Relaxed surfaces of TaHfGe (I4/mmm)

Miller indices refer to the conventional cell with roughly a = 3.9 Å, c = 14.6 Å. A slab's termination, or an adsorbate's site, needn't be the most stable one. Unless it was free, the lattice is the bulk crystal's, which may come from another functional.

A (001) slab (4 Ge, 4 Hf and 4 Ta atoms), relaxed in RPBE:
12
Lattice="3.9056 0 0 0 3.9056 0 0 0 27.6465" pbc="T T F"
Hf 0 0 7.785
Ge 1.953 1.953 8.017
Ta 1.953 0 10.125
Ta 0 1.953 10.125
Ge 1.953 1.953 12.152
Hf 0 0 12.691
Hf 1.953 1.953 14.956
Ge 0 0 15.494
Ta 1.953 0 17.522
Ta 0 1.953 17.522
Ge 0 0 19.63
Hf 1.953 1.953 19.862

A (001) slab with H added as an adsorbate (16 Ge, 1 H, 16 Hf and 16 Ta atoms), relaxed in RPBE with the first 24 atoms held:
49
Lattice="7.8112 0 0 0 7.8112 0 0 0 27.6465" pbc="T T F"
Hf 0 0 6.535
Hf 3.906 0 6.535
Hf 0 3.906 6.535
Hf 3.906 3.906 6.535
Ge 1.953 1.953 6.767
Ge 5.858 1.953 6.767
Ge 1.953 5.858 6.767
Ge 5.858 5.858 6.767
Ta 1.953 0 8.875
Ta 5.858 0 8.875
Ta 0 1.953 8.875
Ta 3.906 1.953 8.875
Ta 1.953 3.906 8.875
Ta 5.858 3.906 8.875
Ta 0 5.858 8.875
Ta 3.906 5.858 8.875
Ge 1.953 1.953 10.902
Ge 5.858 1.953 10.902
Ge 1.953 5.858 10.902
Ge 5.858 5.858 10.902
Hf 0 0 11.441
Hf 3.906 0 11.441
Hf 0 3.906 11.441
Hf 3.906 3.906 11.441
Hf 1.953 1.962 13.703
Hf 5.858 1.956 13.693
Hf 1.953 5.849 13.705
Hf 5.858 5.857 13.699
Ge 0.014 0.001 14.251
Ge 3.892 0.001 14.251
Ge 3.908 3.901 14.264
Ge 7.809 3.901 14.264
Ta 5.858 0.171 16.203
Ta 0.175 1.963 16.278
Ta 3.731 1.963 16.278
Ta 5.858 3.739 16.302
Ta 1.953 4.072 16.308
Ta 4.066 5.844 16.27
Ta 7.651 5.844 16.27
Ta 1.953 7.641 16.3
Ge 4.019 7.79 18.272
Ge 7.698 7.79 18.272
Ge 0.079 3.889 18.421
Ge 3.827 3.889 18.421
Hf 5.858 1.973 18.641
Hf 5.858 5.789 18.651
Hf 1.953 1.724 18.794
Hf 1.953 6.019 18.798
H 1.953 7.77 19.936

A (001) slab with H added as an adsorbate (16 Ge, 1 H, 16 Hf and 16 Ta atoms), relaxed in RPBE with the first 24 atoms held:
49
Lattice="7.8112 0 0 0 7.8112 0 0 0 27.6465" pbc="T T F"
Hf 0 0 6.535
Hf 3.906 0 6.535
Hf 0 3.906 6.535
Hf 3.906 3.906 6.535
Ge 1.953 1.953 6.767
Ge 5.858 1.953 6.767
Ge 1.953 5.858 6.767
Ge 5.858 5.858 6.767
Ta 1.953 0 8.875
Ta 5.858 0 8.875
Ta 0 1.953 8.875
Ta 3.906 1.953 8.875
Ta 1.953 3.906 8.875
Ta 5.858 3.906 8.875
Ta 0 5.858 8.875
Ta 3.906 5.858 8.875
Ge 1.953 1.953 10.902
Ge 5.858 1.953 10.902
Ge 1.953 5.858 10.902
Ge 5.858 5.858 10.902
Hf 0 0 11.441
Hf 3.906 0 11.441
Hf 0 3.906 11.441
Hf 3.906 3.906 11.441
Hf 1.955 1.954 13.709
Hf 5.86 1.954 13.696
Hf 1.955 5.859 13.698
Hf 5.861 5.86 13.705
Ge 0.001 0.004 14.256
Ge 3.909 0.004 14.256
Ge 0.002 3.904 14.256
Ge 3.909 3.905 14.256
Ta 5.861 0.167 16.275
Ta 0.165 1.954 16.281
Ta 3.746 1.954 16.28
Ta 5.861 3.741 16.275
Ta 1.955 4.061 16.276
Ta 4.059 5.86 16.274
Ta 7.663 5.86 16.276
Ta 1.955 7.658 16.276
Ge 0.014 0.01 18.364
Ge 3.895 0.009 18.362
Ge 0.014 3.898 18.364
Ge 3.896 3.899 18.361
Hf 5.861 5.859 18.642
Hf 5.86 1.954 18.658
Hf 1.955 5.859 18.668
Hf 1.954 1.954 18.942
H 2.027 1.968 20.834

A (001) slab (16 Ge, 16 Hf and 16 Ta atoms), relaxed in RPBE with the first 24 atoms held:
48
Lattice="7.8112 0 0 0 7.8112 0 0 0 27.6465" pbc="T T F"
Hf 0 0 6.535
Hf 3.906 0 6.535
Hf 0 3.906 6.535
Hf 3.906 3.906 6.535
Ge 1.953 1.953 6.767
Ge 5.858 1.953 6.767
Ge 1.953 5.858 6.767
Ge 5.858 5.858 6.767
Ta 1.953 0 8.875
Ta 5.858 0 8.875
Ta 0 1.953 8.875
Ta 3.906 1.953 8.875
Ta 1.953 3.906 8.875
Ta 5.858 3.906 8.875
Ta 0 5.858 8.875
Ta 3.906 5.858 8.875
Ge 1.953 1.953 10.902
Ge 5.858 1.953 10.902
Ge 1.953 5.858 10.902
Ge 5.858 5.858 10.902
Hf 0 0 11.441
Hf 3.906 0 11.441
Hf 0 3.906 11.441
Hf 3.906 3.906 11.441
Hf 1.953 1.953 13.707
Hf 5.858 1.952 13.707
Hf 1.953 5.858 13.707
Hf 5.858 5.858 13.707
Ge 0 0 14.251
Ge 3.905 0 14.251
Ge 0 3.906 14.251
Ge 3.906 3.906 14.251
Ta 5.858 0.135 16.274
Ta 0.134 1.954 16.274
Ta 3.771 1.954 16.274
Ta 5.858 3.773 16.275
Ta 1.953 4.041 16.274
Ta 4.039 5.859 16.275
Ta 7.678 5.859 16.275
Ta 1.953 7.679 16.274
Ge 0.001 0.001 18.374
Ge 3.905 0.001 18.374
Ge 0.001 3.907 18.375
Ge 3.905 3.907 18.375
Hf 1.953 1.953 18.633
Hf 5.858 1.954 18.631
Hf 1.953 5.86 18.633
Hf 5.858 5.859 18.631

A (001) slab with N added as an adsorbate (16 Ge, 16 Hf, 1 N and 16 Ta atoms), relaxed in RPBE with the first 24 atoms held:
49
Lattice="7.8112 0 0 0 7.8112 0 0 0 27.6465" pbc="T T F"
Hf 0 0 6.535
Hf 3.906 0 6.535
Hf 0 3.906 6.535
Hf 3.906 3.906 6.535
Ge 1.953 1.953 6.767
Ge 5.858 1.953 6.767
Ge 1.953 5.858 6.767
Ge 5.858 5.858 6.767
Ta 1.953 0 8.875
Ta 5.858 0 8.875
Ta 0 1.953 8.875
Ta 3.906 1.953 8.875
Ta 1.953 3.906 8.875
Ta 5.858 3.906 8.875
Ta 0 5.858 8.875
Ta 3.906 5.858 8.875
Ge 1.953 1.953 10.902
Ge 5.858 1.953 10.902
Ge 1.953 5.858 10.902
Ge 5.858 5.858 10.902
Hf 0 0 11.441
Hf 3.906 0 11.441
Hf 0 3.906 11.441
Hf 3.906 3.906 11.441
Hf 1.963 1.953 13.69
Hf 5.846 1.953 13.698
Hf 1.959 5.858 13.68
Hf 5.852 5.858 13.694
Ge 0.002 0.025 14.255
Ge 3.9 0.005 14.283
Ge 0.002 3.88 14.255
Ge 3.9 3.9 14.283
Ta 0.216 5.858 16.172
Ta 1.96 0.215 16.302
Ta 4.1 1.953 16.341
Ta 7.617 1.953 16.317
Ta 1.96 3.691 16.302
Ta 5.85 4.089 16.278
Ta 3.71 5.858 16.295
Ta 5.85 7.627 16.278
Ge 7.794 4.078 18.255
Ge 7.794 7.639 18.255
Ge 3.9 0.082 18.427
Ge 3.9 3.824 18.427
Hf 1.986 5.858 18.676
Hf 5.777 5.858 18.701
Hf 1.598 1.953 19.026
Hf 6.152 1.953 19.001
N 7.779 1.953 20.154
